Relaxed structures from a DFT study of one CH4 molecule in porous organosilicate glass (SiCOH) with two methyl groups to three Si (modelled as Si27C18O45H54)

They can include metastable forms, forms that only their symmetry keeps from distorting, and reference structures, such as a clean host or a free molecule. Many lattices were held, and may come from another functional. Learned potentials proposed many of the starting structures, and made any amorphous part.

A cell of the film with one added CH4 (19 C, 58 H, 45 O and 27 Si atoms), relaxed in r2SCAN+rVV10:
149
Lattice="13.2797 -0.2623 0.3669 -0.2554 13.3476 0.0317 0.3638 0.0324 12.6453" pbc="T T T"
Si 6.634 3.31 0.286
O 10.115 1.595 0.403
O 3.367 0.49 0.531
O 8.224 3.421 0.535
O 4.168 6.53 0.61
Si 3.694 8.07 0.718
O 5.01 9.014 0.664
O 6.689 11.012 0.734
Si 11.97 4.694 0.964
Si 12.066 12.364 1.03
Si 7.422 12.395 1.091
O 11.648 8.368 1.152
Si 9.514 2.798 1.288
H 1.346 2.521 1.388
O 10.631 3.933 1.481
O 6.577 0.124 1.559
O 5.931 2.669 1.597
H 12.503 1.34 1.714
H 0.591 6.041 1.694
H 2.877 3.289 1.817
O 11.992 10.921 1.752
Si 3.033 0.874 2.073
C 2.176 2.495 2.101
O 2.897 8.251 2.1
O 0.528 9.372 2.063
C 12.347 0.383 2.221
Si 12.235 9.409 2.237
O 8.509 12.138 2.258
C 12.978 5.241 2.401
Si 5.952 1.308 2.47
H 0.029 4.651 2.634
H 11.384 0.436 2.739
O 9.099 2.23 2.736
O 1.925 13.039 2.813
O 4.447 0.949 2.899
H 13.14 0.236 2.958
H 12.398 5.912 3.044
Si 1.832 9.094 2.989
H 1.786 2.725 3.098
O 2.522 10.516 3.378
O 11.463 9.167 3.638
O 6.824 1.498 3.818
Si 8.557 12.024 3.886
Si 2.036 11.934 4.006
Si 8.428 1.664 4.1
H 0.981 7.159 4.238
H 6.883 10.248 4.159
H 6.129 11.842 4.159
O 9.846 11.149 4.291
O 9.031 0.189 4.434
C 1.391 8.139 4.498
C 6.996 11.276 4.516
O 0.531 11.736 4.581
H 11.697 0.042 4.872
H 8.819 8.219 4.866
Si 10.646 9.855 4.862
H 1.371 4.348 5.03
H 4.224 12.451 5
H 2.27 7.983 5.133
H 0.638 8.679 5.083
H 13.126 3.169 5.26
H 8.314 3.795 5.287
C 3.187 12.46 5.341
C 8.732 2.806 5.498
H 3.219 0.129 5.647
C 0.477 4.02 5.562
C 9.517 8.614 5.61
H 6.961 11.267 5.61
H 9.805 2.921 5.677
C 12.078 -0.074 5.887
H 10.089 7.773 6.014
O 11.685 10.398 5.992
H 12.746 0.767 6.103
Si 12.7 11.666 6.116
H 3.096 11.787 6.201
H 13.201 4.63 6.276
H 8.273 2.43 6.418
H 0.768 3.407 6.418
H 8.937 9.049 6.43
H 11.229 -0.01 6.573
O 0.156 11.851 7.204
H 1.856 1.294 7.361
H 10.236 1.885 7.899
H 11.707 2.864 7.858
H 3.005 3.849 8.027
H 2.937 0.147 8.175
C 1.979 0.669 8.253
H 6.199 0.801 8.284
C 10.958 2.422 8.522
H 4.446 4.756 8.493
Si 0.317 12.844 8.483
H 7.008 2.347 8.599
H 0.34 4.713 8.617
C 3.428 4.499 8.801
H 2.84 5.422 8.819
H 1.175 9.003 8.919
O 12.455 0.049 8.973
C 6.76 1.372 9.03
H 10.421 3.232 9.025
H 2.033 1.322 9.129
H 7.7 0.848 9.236
H 2.382 7.727 9.169
H 2.869 9.429 9.179
C 2.077 8.732 9.478
Si 11.701 1.26 9.739
O 0.541 11.917 9.798
H 6.185 5.976 9.88
C 13.308 4.695 10.005
H 12.241 4.941 9.985
H 0.564 5.857 9.957
H 11.496 7.683 10.123
H 4.927 7.191 10.174
H 5.362 9.788 10.246
O 4.387 2.333 10.331
Si 3.424 3.634 10.434
H 6.401 11.222 10.369
O 10.49 0.625 10.627
Si 5.806 1.581 10.585
C 5.737 6.623 10.641
O 12.778 1.983 10.723
H 7.074 9.615 10.673
O 1.922 3.152 10.819
Si 0.345 3.56 10.804
C 6.187 10.241 10.806
H 11.63 9.288 10.862
H 6.505 7.331 10.965
C 11.332 8.25 11.045
O 2.755 12.464 11.091
O 5.448 0.121 11.212
Si 1.258 11.864 11.243
H 10.261 8.244 11.264
Si 1.776 8.826 11.293
O 6.712 2.429 11.633
O 3.978 4.592 11.624
O 1.296 10.321 11.716
O 0.611 7.79 11.751
Si 5.145 5.63 12.077
O 3.142 8.458 12.077
Si 3.975 12.824 12.093
Si 10.299 0.271 12.189
Si 12.287 7.542 12.446
O 0.474 12.719 12.359
O 8.553 13.014 12.436
Si 5.768 10.445 12.587
O 13.188 3.697 12.682
O 6.401 4.816 12.704
O 11.857 5.997 12.707
O 11.139 12.534 12.688
O 4.505 11.46 12.778

A cell of the film with one added CH4 (19 C, 58 H, 45 O and 27 Si atoms), relaxed in r2SCAN+rVV10:
149
Lattice="12.8993 0.5674 -0.1927 0.5635 13.8189 0.6323 -0.2116 0.6282 13.1266" pbc="T T T"
O 0.824 2.94 0.449
H 3.797 0.449 0.592
O 10.143 6.699 0.55
C 3.436 9.786 0.58
C 7.661 2.121 0.741
O 1.107 12.337 0.791
H 6.657 2.536 0.87
Si 8.189 14.17 0.887
O 6.965 10.754 1.057
O 9.656 13.488 1.094
O 1.978 6.145 1.205
H 3.761 8.916 1.156
H 2.811 10.421 1.208
O 0.84 0.646 1.716
H 8.206 2.25 1.682
O 11.071 11.351 1.669
O 7.119 13.32 1.775
Si 0.518 2.215 1.851
O 12.412 6.64 1.906
Si 10.787 6.626 2.044
O 11.866 3.051 2.066
H 4.363 12.051 2.185
Si 10.698 12.863 2.154
Si 0.757 12.975 2.243
O 12.044 13.743 2.181
H 0.879 8.852 2.28
Si 6.791 11.801 2.287
Si 1.047 6.436 2.509
O 10.373 5.179 2.69
H 10.549 8.96 2.778
O 1.464 2.839 3.016
C 5.085 11.761 2.953
H 9.072 8.039 3.087
C 10.166 7.989 3.104
C 1.188 8.173 3.08
Si 11.184 3.914 3.268
H 4.821 10.759 3.303
H 2.214 8.421 3.368
O 7.878 11.379 3.428
H 0.87 10.915 3.539
H 2.46 11.68 3.457
H 7.222 2.697 3.65
C 1.391 11.877 3.569
O 10.071 12.834 3.641
O 1.517 5.416 3.694
H 4.996 12.456 3.796
H 0.542 8.347 3.946
H 5.643 1.99 4.029
O 10.165 2.978 4.09
H 10.479 7.828 4.142
Si 1.12 3.93 4.18
O 12.404 4.412 4.24
C 6.597 2.314 4.46
Si 8.822 12.182 4.482
H 12.6 1.22 4.603
H 1.228 12.319 4.556
H 11.902 13.835 4.889
H 2.342 0.555 5.073
H 6.39 3.146 5.141
O 7.931 13.386 5.111
H 10.005 10.215 5.331
Si 7.426 0.935 5.354
Si 10.394 1.975 5.367
O 1.918 3.58 5.525
C 12.265 14.552 5.63
O 8.984 1.258 5.673
H 3.877 1.113 5.766
C 9.474 11.061 5.778
C 2.826 0.903 5.992
H 8.666 10.668 6.401
H 10.173 11.596 6.429
H 12.562 14.012 6.535
Si 1.997 2.402 6.66
O 10.782 2.886 6.651
O 6.697 0.663 6.779
H 12.297 5.559 6.799
O 0.483 2.04 7.122
H 3.365 13.907 7.356
Si 12.047 3.263 7.593
C 12.208 5.087 7.782
O 2.793 3.031 7.925
H 8.038 3.311 7.914
Si 6.614 1.324 8.261
H 11.334 5.514 8.284
O 5.209 2.125 8.374
H 11.882 12.443 8.472
H 8.972 1.977 8.591
C 8 2.478 8.623
H 0.193 4.773 8.566
O 11.777 2.516 9.016
Si 3.846 2.631 9.091
H 10.253 12.412 9.18
C 11.283 12.747 9.336
H 11.288 13.842 9.377
H 4.515 4.943 9.543
H 7.865 2.893 9.629
O 7.187 13.903 9.947
O 3.225 1.399 9.96
C 4.161 4.103 10.148
H 9.452 5.841 10.226
Si 12.006 2.668 10.609
H 3.244 4.417 10.658
O 12.207 10.412 10.724
O 12.839 4.057 10.844
H 4.921 3.894 10.909
H 8.414 7.102 10.906
Si 11.979 12.029 10.871
H 3.522 7.27 11.017
H 9.751 3.457 11.19
C 9.081 6.275 11.16
O 0.034 0.898 11.347
H 9.883 1.695 11.331
H 7.36 9.087 11.265
O 0.515 12.124 11.444
C 10.405 2.642 11.512
O 11.264 8.066 11.493
Si 6.921 13.516 11.482
H 8.488 5.514 11.678
O 7.575 12.07 11.762
O 5.339 13.435 11.8
Si 12.244 9.288 11.892
Si 3.997 14.341 11.947
O 1.157 5.602 12.014
H 5.806 9.482 12.008
C 3.507 7.154 12.104
O 10.957 12.246 12.141
O 2.778 13.278 12.084
Si 10.47 6.839 12.22
C 6.872 9.348 12.209
Si 0.08 4.447 12.328
O 0.85 8.202 12.311
H 4.111 6.277 12.357
Si 1.191 13.272 12.353
O 7.592 14.655 12.437
O 11.528 5.629 12.485
H 3.979 8.032 12.55
H 10.557 2.731 12.595
H 4.426 2.267 12.724
Si 1.795 6.934 12.713
C 3.534 1.635 12.779
H 2.66 2.293 12.824
H 2.641 10.092 12.842
H 6.994 8.511 12.903
Si 7.594 10.891 12.883
H 7.972 3.334 13.104
O 11.702 9.994 13.268
O 9.148 10.65 13.294
H 4.094 10.98 13.371
Si 10.646 11.231 13.375

A cell of the film with one added CH4 (19 C, 58 H, 45 O and 27 Si atoms), relaxed in r2SCAN+rVV10:
149
Lattice="12.8993 0.5674 -0.1927 0.5635 13.8189 0.6323 -0.2116 0.6282 13.1266" pbc="T T T"
H 8.163 2.721 0.049
H 6.922 5.418 0.414
O 0.852 2.92 0.465
H 3.918 0.456 0.618
O 10.171 6.69 0.574
C 7.64 2.089 0.774
O 1.116 12.314 0.813
Si 8.185 14.164 0.837
H 6.635 2.492 0.924
O 7.015 10.673 1.007
O 9.654 13.486 1.042
O 1.957 6.086 1.247
C 6.861 5.536 1.497
O 0.817 0.631 1.738
H 8.18 2.171 1.724
H 6.791 6.598 1.741
O 11.021 11.334 1.665
O 7.1 13.267 1.657
Si 0.522 2.206 1.868
H 5.975 5.019 1.872
H 4.33 11.842 1.88
H 7.756 5.114 1.956
O 12.403 6.68 1.987
O 11.871 3.063 2.075
Si 10.778 6.632 2.083
Si 10.665 12.855 2.13
Si 6.757 11.759 2.188
O 12.025 13.714 2.18
H 0.978 8.844 2.276
Si 0.742 12.955 2.259
Si 1.054 6.429 2.557
O 10.379 5.179 2.728
C 5.005 11.682 2.728
H 10.464 8.965 2.788
O 1.467 2.83 3.035
H 9.004 8.008 3.071
C 10.097 7.988 3.117
C 1.271 8.17 3.087
H 4.778 10.703 3.162
Si 11.191 3.908 3.291
H 2.311 8.38 3.357
O 7.775 11.403 3.412
H 2.41 11.582 3.423
H 4.802 12.446 3.485
H 0.779 10.935 3.617
C 1.366 11.858 3.591
O 9.993 12.846 3.598
H 7.233 2.807 3.659
O 1.513 5.406 3.742
H 0.645 8.396 3.957
H 5.631 2.184 4.087
O 10.175 2.965 4.109
Si 1.124 3.912 4.209
H 10.388 7.847 4.164
O 12.409 4.391 4.271
Si 8.721 12.239 4.439
C 6.619 2.439 4.484
H 1.289 12.335 4.571
H 12.607 1.179 4.655
H 11.905 13.829 4.845
O 7.838 13.48 5.013
H 2.365 0.541 5.134
H 6.488 3.263 5.193
Si 7.391 0.988 5.314
Si 10.385 1.937 5.37
H 9.917 10.32 5.379
O 1.926 3.557 5.549
O 8.964 1.224 5.641
C 12.249 14.51 5.626
C 9.348 11.162 5.785
H 3.885 1.092 5.862
C 2.829 0.89 6.064
H 8.527 10.762 6.387
H 10.008 11.731 6.448
H 12.503 13.927 6.518
O 6.654 0.695 6.733
Si 1.988 2.395 6.701
O 10.762 2.811 6.682
H 12.209 5.528 6.818
O 0.467 2.038 7.141
H 3.345 13.896 7.428
Si 12.02 3.229 7.618
H 8.021 3.317 7.844
C 12.111 5.057 7.801
O 2.76 3.044 7.971
Si 6.59 1.34 8.224
H 11.202 5.446 8.271
O 5.18 2.125 8.37
H 11.935 12.415 8.473
H 8.946 2.001 8.566
C 7.974 2.502 8.574
H 0.064 4.785 8.611
O 11.786 2.49 9.052
Si 3.837 2.646 9.117
H 10.307 12.376 9.182
C 11.334 12.722 9.335
H 11.329 13.817 9.369
H 4.526 4.958 9.534
H 7.828 2.943 9.568
O 7.188 13.912 9.902
O 3.221 1.424 10.003
C 4.195 4.121 10.157
H 9.507 5.863 10.236
Si 12.031 2.663 10.64
H 3.304 4.439 10.708
O 12.27 10.407 10.748
H 4.989 3.912 10.884
Si 12.034 12.025 10.879
H 8.435 7.067 10.967
O -0.038 3.491 11.052
H 7.406 9.173 11.087
H 9.775 3.453 11.201
C 9.134 6.256 11.187
H 3.623 7.361 11.158
O 0.067 0.903 11.387
H 9.913 1.696 11.38
O 0.563 12.137 11.447
Si 6.945 13.549 11.447
C 10.43 2.648 11.546
O 11.292 8.074 11.516
O 7.053 0.892 11.742
H 8.576 5.46 11.69
O 7.623 12.12 11.746
H 5.844 9.538 11.83
O 5.368 13.456 11.788
Si 12.286 9.286 11.919
O 1.228 5.581 12.028
C 6.907 9.384 12.038
Si 4.026 14.355 11.978
O 11.009 12.249 12.145
O 2.815 13.284 12.143
Si 10.513 6.84 12.247
C 3.553 7.216 12.24
Si 0.129 4.442 12.345
O 0.881 8.182 12.357
Si 1.222 13.273 12.384
O 11.593 5.652 12.518
H 4.193 6.372 12.514
H 10.575 2.761 12.627
H 4.43 2.327 12.717
H 3.946 8.11 12.732
H 7.012 8.51 12.687
C 3.579 1.644 12.813
Si 1.824 6.916 12.763
Si 7.634 10.882 12.802
H 2.673 2.253 12.899
O 9.186 10.61 13.202
O 11.742 10 13.289
Si 10.666 11.221 13.36

A cell of the film with one added CH4 (19 C, 58 H, 45 O and 27 Si atoms), relaxed in r2SCAN+rVV10:
149
Lattice="12.8993 0.5674 -0.1927 0.5635 13.8189 0.6323 -0.2116 0.6282 13.1266" pbc="T T T"
H 8.265 2.665 0.025
O 0.859 2.94 0.485
H 3.838 0.376 0.593
O 10.164 6.676 0.569
C 7.648 2.08 0.714
H 6.648 2.521 0.748
O 1.12 12.292 0.798
Si 8.181 14.143 0.822
H 3.56 3.842 1.038
O 7.026 10.678 1.032
O 9.643 13.459 1.052
O 1.936 6.192 1.229
H 5.254 4.31 1.377
O 0.808 0.622 1.708
H 8.092 2.171 1.711
O 11.02 11.314 1.679
O 7.081 13.276 1.657
C 4.349 3.861 1.791
Si 0.519 2.194 1.87
H 4.325 11.781 1.859
O 12.391 6.676 1.989
H 4.558 2.84 2.113
O 11.869 3.054 2.079
Si 10.765 6.622 2.081
Si 10.663 12.838 2.136
Si 6.747 11.771 2.2
Si 0.741 12.942 2.241
O 12.024 13.697 2.166
H 0.89 8.866 2.382
H 4.01 4.453 2.642
Si 1.036 6.447 2.558
O 10.373 5.17 2.728
C 4.991 11.678 2.722
H 10.448 8.955 2.786
O 1.463 2.789 3.052
H 8.986 8.001 3.057
C 10.078 7.977 3.111
C 1.215 8.169 3.162
H 4.783 10.713 3.196
Si 11.194 3.906 3.295
H 2.254 8.397 3.418
O 7.756 11.435 3.437
H 2.408 11.558 3.395
H 4.755 12.469 3.442
H 0.77 10.947 3.641
C 1.374 11.858 3.58
O 10 12.838 3.608
H 7.258 2.858 3.688
O 1.534 5.386 3.694
O 10.19 2.965 4.128
H 0.602 8.341 4.052
Si 1.134 3.906 4.197
H 10.361 7.836 4.159
H 5.663 2.34 4.261
O 12.418 4.402 4.263
Si 8.708 12.279 4.451
H 12.626 1.199 4.578
C 6.698 2.524 4.566
H 1.328 12.357 4.551
H 11.932 13.817 4.844
O 7.841 13.55 4.984
H 2.398 0.576 5.061
Si 7.432 1.021 5.332
H 6.688 3.351 5.285
Si 10.423 1.925 5.375
O 1.943 3.574 5.541
H 9.851 10.358 5.455
C 12.296 14.517 5.599
O 9.015 1.194 5.659
H 3.921 1.102 5.8
C 9.302 11.226 5.832
C 2.863 0.901 5.998
H 8.469 10.868 6.443
H 9.972 11.801 6.479
H 12.603 13.955 6.487
O 6.689 0.701 6.742
Si 2.024 2.392 6.671
O 10.802 2.789 6.693
H 12.247 5.512 6.792
O 0.508 2.02 7.117
H 3.376 13.89 7.343
Si 12.071 3.216 7.609
C 12.164 5.045 7.778
O 2.804 3.018 7.947
H 8.013 3.326 7.943
Si 6.621 1.312 8.246
H 11.264 5.439 8.262
O 5.213 2.098 8.41
H 11.831 12.446 8.474
H 8.981 1.987 8.559
C 8.002 2.47 8.625
H 0.128 4.774 8.573
O 11.854 2.487 9.05
Si 3.846 2.605 9.121
H 10.218 12.426 9.217
C 11.253 12.756 9.35
H 11.265 13.85 9.389
H 7.878 2.85 9.646
H 4.52 4.911 9.593
O 7.213 13.856 9.89
O 3.211 1.366 9.971
C 4.162 4.068 10.192
H 9.507 5.818 10.243
Si 12.079 2.664 10.641
H 3.246 4.383 10.705
O 12.206 10.423 10.723
H 8.439 7.043 10.941
Si 11.976 12.041 10.875
H 4.92 3.851 10.952
O 0 3.495 11.062
H 3.596 7.418 11.127
H 9.811 3.435 11.181
C 9.13 6.233 11.184
H 7.399 9.097 11.166
O 0.118 0.909 11.397
H 9.963 1.679 11.369
O 0.511 12.149 11.427
Si 6.948 13.494 11.433
C 10.471 2.637 11.534
O 11.264 8.077 11.504
H 8.562 5.452 11.699
O 7.615 12.061 11.743
O 5.368 13.407 11.758
Si 12.258 9.295 11.886
H 5.836 9.488 11.89
Si 4.016 14.291 11.944
O 1.245 5.593 12.05
C 6.897 9.335 12.109
O 2.809 13.21 12.099
Si 10.507 6.833 12.24
C 3.538 7.268 12.209
O 10.975 12.251 12.161
O 0.863 8.201 12.277
Si 0.144 4.453 12.354
Si 1.22 13.25 12.367
O 7.619 14.656 12.361
O 11.602 5.658 12.505
H 4.186 6.429 12.475
H 10.607 2.756 12.615
H 4.416 2.233 12.731
Si 1.814 6.962 12.74
H 3.926 8.166 12.699
C 3.547 1.57 12.787
H 2.654 2.201 12.847
H 6.996 8.477 12.78
Si 7.63 10.851 12.831
O 9.183 10.582 13.227
O 11.745 9.998 13.275
Si 10.658 11.208 13.37

A cell of the film with one added CH4 (19 C, 58 H, 45 O and 27 Si atoms), relaxed in r2SCAN+rVV10:
149
Lattice="12.8993 0.5674 -0.1927 0.5635 13.8189 0.6323 -0.2116 0.6282 13.1266" pbc="T T T"
H 8.161 2.729 0.002
Si 7.623 0.36 0.209
O 0.868 2.927 0.454
H 3.872 0.446 0.614
O 10.178 6.687 0.593
C 7.632 2.117 0.739
O 1.107 12.319 0.797
H 6.623 2.52 0.868
O 7.025 10.705 1.021
O 9.658 13.514 1.065
O 1.969 6.112 1.246
O 0.835 0.63 1.719
H 8.163 2.221 1.692
O 11.02 11.352 1.679
O 7.101 13.295 1.676
Si 0.542 2.205 1.854
H 4.34 11.833 1.877
O 12.418 6.667 1.992
O 11.891 3.06 2.063
Si 10.793 6.621 2.098
Si 10.67 12.874 2.147
Si 6.762 11.786 2.204
Si 0.75 12.958 2.248
O 12.035 13.727 2.19
H 0.955 8.845 2.32
Si 1.067 6.427 2.562
O 10.393 5.166 2.736
C 5.008 11.7 2.735
H 10.501 8.952 2.812
O 1.49 2.82 3.022
H 9.036 8.007 3.112
C 10.13 7.976 3.143
C 1.265 8.163 3.119
H 4.79 10.727 3.186
Si 11.212 3.894 3.288
H 2.304 8.383 3.381
O 7.781 11.428 3.427
H 2.413 11.555 3.384
H 4.786 12.476 3.474
H 0.772 10.948 3.623
C 1.381 11.856 3.573
O 10.004 12.862 3.617
H 7.311 2.826 3.68
O 1.539 5.395 3.734
H 0.645 8.365 3.998
H 5.691 2.269 4.14
O 10.207 2.936 4.102
Si 1.149 3.9 4.199
H 10.432 7.829 4.185
O 12.434 4.377 4.265
C 6.697 2.482 4.516
Si 8.726 12.262 4.455
H 12.63 1.175 4.599
H 1.338 12.344 4.551
H 8.609 5.554 4.873
H 11.94 13.783 4.884
O 7.844 13.506 5.022
H 2.397 0.53 5.121
H 6.621 3.311 5.229
Si 7.429 1.005 5.332
Si 10.424 1.916 5.368
H 9.889 10.325 5.408
O 1.955 3.543 5.536
C 12.299 14.5 5.627
O 9.011 1.195 5.653
C 9.344 11.186 5.808
H 3.916 1.075 5.856
C 8.607 5.674 5.958
C 2.857 0.876 6.053
H 9.081 6.621 6.223
H 7.578 5.672 6.322
H 9.163 4.85 6.409
H 8.521 10.817 6.426
H 10.024 11.75 6.455
H 12.602 13.959 6.528
O 6.689 0.719 6.749
Si 2.016 2.382 6.688
O 10.792 2.802 6.676
H 12.191 5.52 6.762
O 0.494 2.025 7.125
H 3.367 13.882 7.417
Si 12.054 3.229 7.601
C 12.159 5.06 7.755
O 2.783 3.033 7.96
H 7.994 3.371 7.964
Si 6.613 1.346 8.246
H 11.29 5.464 8.285
O 5.205 2.138 8.385
H 0.156 4.789 8.501
H 11.891 12.418 8.475
H 8.971 2.024 8.554
C 7.991 2.503 8.631
O 11.818 2.507 9.042
Si 3.848 2.64 9.119
H 10.269 12.383 9.198
C 11.298 12.727 9.342
H 11.294 13.822 9.372
H 4.5 4.959 9.547
H 7.87 2.865 9.658
O 7.192 13.902 9.906
O 3.237 1.406 9.991
C 4.174 4.117 10.166
H 9.506 5.863 10.255
Si 12.053 2.682 10.632
H 3.271 4.423 10.704
O 12.256 10.421 10.757
H 4.961 3.92 10.902
Si 12.013 12.039 10.882
O -0.025 3.515 11.042
H 8.44 7.075 10.98
H 3.607 7.383 11.139
H 9.787 3.453 11.186
C 9.135 6.261 11.204
H 7.407 9.133 11.151
O 0.094 0.927 11.384
H 9.943 1.698 11.373
O 0.542 12.163 11.429
Si 6.949 13.534 11.45
C 10.451 2.656 11.534
O 11.286 8.089 11.536
H 8.571 5.471 11.71
O 7.624 12.101 11.743
O 5.373 13.441 11.794
Si 12.28 9.302 11.93
H 5.844 9.524 11.877
O 1.235 5.601 12.031
Si 4.028 14.339 11.97
C 6.905 9.371 12.094
O 2.814 13.269 12.127
C 3.548 7.249 12.223
O 11.001 12.263 12.158
Si 0.14 4.457 12.342
Si 10.517 6.846 12.261
O 0.878 8.201 12.356
Si 1.221 13.282 12.371
O 7.625 14.692 12.379
O 11.603 5.662 12.521
H 4.202 6.417 12.5
H 10.593 2.776 12.615
H 4.442 2.29 12.726
H 3.932 8.156 12.7
C 3.571 1.63 12.803
Si 1.826 6.939 12.761
H 7.005 8.513 12.765
Si 7.636 10.884 12.823
H 2.679 2.262 12.864
O 9.189 10.616 13.224
O 11.747 10.018 13.303
Si 10.667 11.235 13.376

A cell of the film with one added CH4 (19 C, 58 H, 45 O and 27 Si atoms), relaxed in r2SCAN+rVV10:
149
Lattice="12.8993 0.5674 -0.1927 0.5635 13.8189 0.6323 -0.2116 0.6282 13.1266" pbc="T T T"
O 0.813 2.867 0.434
O 10.151 6.652 0.542
H 3.889 0.446 0.599
C 7.599 2.058 0.71
H 6.592 2.466 0.831
O 1.057 12.261 0.799
Si 8.15 14.122 0.802
O 7.003 10.643 0.988
O 9.623 13.457 1.021
O 1.951 6.043 1.22
O 10.993 11.3 1.623
O 7.066 13.236 1.636
O 0.783 0.58 1.716
H 8.121 2.153 1.668
Si 0.488 2.155 1.84
H 4.293 11.782 1.792
O 12.392 6.621 1.943
O 11.837 3.013 2.05
Si 10.766 6.587 2.049
Si 10.626 12.812 2.107
Si 6.713 11.728 2.16
Si 0.699 12.907 2.248
O 11.983 13.674 2.18
H 0.945 8.796 2.26
Si 1.04 6.377 2.525
O 10.354 5.139 2.693
C 4.95 11.648 2.659
H 10.49 8.923 2.758
O 1.437 2.78 3.002
H 9.017 7.989 3.048
C 10.11 7.951 3.087
C 1.243 8.117 3.066
H 4.723 10.676 3.108
Si 11.161 3.867 3.262
H 2.281 8.333 3.337
O 7.702 11.374 3.408
H 2.373 11.539 3.408
H 4.719 12.425 3.395
H 7.206 2.789 3.65
H 0.744 10.886 3.604
C 1.328 11.811 3.577
O 9.944 12.781 3.569
O 1.498 5.355 3.711
H 0.617 8.33 3.938
H 5.6 2.164 4.064
O 10.143 2.932 4.085
H 10.405 7.804 4.132
Si 1.099 3.863 4.176
O 12.383 4.35 4.238
Si 8.667 12.204 4.422
C 6.585 2.417 4.469
H 12.552 1.129 4.598
H 1.25 12.288 4.558
H 11.839 13.776 4.835
O 7.807 13.463 4.987
H 2.353 0.498 5.066
H 6.451 3.239 5.181
Si 7.355 0.964 5.296
Si 10.35 1.905 5.348
H 9.83 10.271 5.377
O 1.9 3.503 5.516
O 8.926 1.204 5.631
C 12.202 14.468 5.598
H 3.87 1.041 5.808
C 9.285 11.132 5.776
C 2.812 0.835 6.002
H 8.462 10.762 6.395
H 9.965 11.697 6.422
H 12.475 13.899 6.493
O 6.614 0.662 6.711
Si 1.962 2.328 6.654
O 10.739 2.782 6.656
H 12.228 5.474 6.777
O 0.44 1.959 7.081
H 3.327 13.83 7.355
Si 12.015 3.175 7.578
C 12.155 5.001 7.761
O 2.719 2.968 7.937
H 7.974 3.279 7.877
Si 6.549 1.29 8.208
H 11.278 5.415 8.27
O 5.146 2.086 8.36
H 11.969 12.345 8.439
H 8.912 1.936 8.531
H 0.141 4.701 8.538
C 7.941 2.437 8.577
O 11.786 2.437 9.013
Si 3.79 2.59 9.093
H 10.327 12.31 9.114
C 11.35 12.66 9.284
H 11.341 13.755 9.307
H 4.447 4.91 9.496
H 7.813 2.839 9.589
H 3.018 11.261 9.667
H 4.064 9.827 9.842
O 7.131 13.848 9.871
O 3.184 1.363 9.98
C 4.118 4.077 10.125
H 9.484 5.816 10.207
C 3.261 10.407 10.301
H 2.373 9.784 10.425
Si 12.004 2.621 10.605
H 3.215 4.392 10.659
O 12.27 10.36 10.72
O 12.836 4.014 10.826
Si 12.025 11.977 10.844
H 4.904 3.886 10.864
H 8.435 7.061 10.9
H 9.741 3.421 11.137
C 9.108 6.235 11.146
H 3.589 7.254 11.1
H 7.35 9.087 11.101
H 9.873 1.663 11.32
H 3.58 10.782 11.275
O 0.026 0.862 11.378
O 0.545 12.099 11.427
Si 6.9 13.481 11.417
C 10.391 2.614 11.489
O 11.28 8.032 11.488
H 8.519 5.465 11.653
O 7.57 12.045 11.702
O 5.327 13.4 11.779
Si 12.272 9.242 11.894
H 5.806 9.444 11.88
O 1.195 5.534 12.007
Si 3.995 14.315 11.968
C 6.876 9.308 12.062
O 10.984 12.201 12.097
Si 10.489 6.802 12.214
C 3.527 7.157 12.188
O 2.779 13.256 12.166
Si 0.095 4.394 12.316
O 0.867 8.138 12.336
O 7.587 14.638 12.34
Si 1.183 13.234 12.379
O 11.557 5.602 12.481
H 4.179 6.335 12.497
H 10.526 2.729 12.571
H 3.909 8.082 12.631
H 4.44 2.281 12.686
Si 1.805 6.866 12.734
H 7.012 8.446 12.722
C 3.571 1.623 12.786
Si 7.604 10.828 12.782
H 2.68 2.257 12.858
H 7.927 3.3 13.108
O 9.163 10.569 13.164
O 11.721 9.962 13.258
Si 10.642 11.182 13.32
